Relaxed crystal structures

PrNiIn4 (Cmcm), relaxed in r2SCAN:
{"group": "Cmcm", "cell": {"a": 4.457, "b": 16.854, "c": 7.22}, "sites": [["Pr", "4c", 0, 0.3835, 0.25], ["Ni", "4c", 0, 0.7259, 0.25], ["In", "4a", 0, 0, 0], ["In", "4c", 0, 0.5761, 0.25], ["In", "8f", 0, 0.1895, 0.0484]]}

YAuIn (P-62m), relaxed in r2SCAN:
{"group": "P-62m", "cell": {"a": 7.756, "c": 3.935}, "sites": [["Y", "3f", 0.4033, 0, 0], ["Au", "1a", 0, 0, 0], ["Au", "2d", "1/3", "2/3", 0.5], ["In", "3g", 0.7378, 0, 0.5]]}

Pd5InAs (P4/mmm), relaxed in r2SCAN:
{"group": "P4/mmm", "cell": {"a": 4.01, "c": 7.035}, "sites": [["Pd", "1a", 0, 0, 0], ["Pd", "4i", 0, 0.5, 0.2881], ["In", "1c", 0.5, 0.5, 0], ["As", "1b", 0, 0, 0.5]]}

ErZnIn (P63/mmc), relaxed in r2SCAN:
{"group": "P6_3/mmc", "cell": {"a": 4.597, "c": 7.17}, "sites": [["Er", "2a", 0, 0, 0], ["Zn", "2c", "1/3", "2/3", 0.25], ["In", "2d", "1/3", "2/3", 0.75]]}

TbRhIn (P-62m), relaxed in r2SCAN:
{"group": "P-62m", "cell": {"a": 7.483, "c": 3.921}, "sites": [["Tb", "3f", 0.4074, 0, 0], ["Rh", "1a", 0, 0, 0], ["Rh", "2d", "1/3", "2/3", 0.5], ["In", "3g", 0.7447, 0, 0.5]]}

La5Ni6In11 (Cmmm), relaxed in r2SCAN:
{"group": "Cmmm", "cell": {"a": 14.73, "b": 14.703, "c": 4.462}, "sites": [["La", "2a", 0, 0, 0], ["La", "8q", 0.174, 0.362, 0.5], ["Ni", "4g", 0.4094, 0, 0], ["Ni", "8q", 0.1406, 0.0832, 0.5], ["In", "2c", 0.5, 0, 0.5], ["In", "4g", 0.2258, 0, 0], ["In", "4i", 0, 0.3376, 0], ["In", "4j", 0, 0.192, 0.5], ["In", "8p", 0.1538, 0.1901, 0]]}

La5Ni4Cu2In11 (Cmmm), relaxed in r2SCAN:
{"group": "Cmmm", "cell": {"a": 15.01, "b": 14.627, "c": 4.464}, "sites": [["La", "2a", 0, 0, 0], ["La", "8q", 0.1758, 0.3608, 0.5], ["Cu", "4g", 0.3985, 0, 0], ["Ni", "8q", 0.1406, 0.0849, 0.5], ["In", "2c", 0.5, 0, 0.5], ["In", "4g", 0.2191, 0, 0], ["In", "4i", 0, 0.3377, 0], ["In", "4j", 0, 0.1908, 0.5], ["In", "8p", 0.1536, 0.1907, 0]]}

Tb2Ni2In (Cmmm), relaxed in r2SCAN:
{"group": "Cmmm", "cell": {"a": 3.866, "b": 14.235, "c": 3.689}, "sites": [["Tb", "4i", 0, 0.1377, 0], ["Ni", "4j", 0, 0.2998, 0.5], ["In", "2c", 0.5, 0, 0.5]]}

Tb4RhIn (F-43m), relaxed in r2SCAN:
{"group": "F-43m", "cell": {"a": 13.645}, "sites": [["Tb", "16e", 0.0992, 0.0992, 0.0992], ["Tb", "24f", 0.3114, 0, 0], ["Tb", "24g", 0.5606, 0.25, 0.25], ["Rh", "16e", 0.8922, 0.8922, 0.8922], ["In", "16e", 0.3324, 0.3324, 0.3324]]}

SrLa4Ni6In11 (Cmmm), relaxed in r2SCAN:
{"group": "Cmmm", "cell": {"a": 14.806, "b": 14.623, "c": 4.486}, "sites": [["Sr", "2a", 0, 0, 0], ["La", "8q", 0.1733, 0.3615, 0.5], ["Ni", "4g", 0.4111, 0, 0], ["Ni", "8q", 0.1472, 0.0842, 0.5], ["In", "2c", 0.5, 0, 0.5], ["In", "4g", 0.2269, 0, 0], ["In", "4i", 0, 0.3362, 0], ["In", "4j", 0, 0.1887, 0.5], ["In", "8p", 0.1543, 0.1894, 0]]}
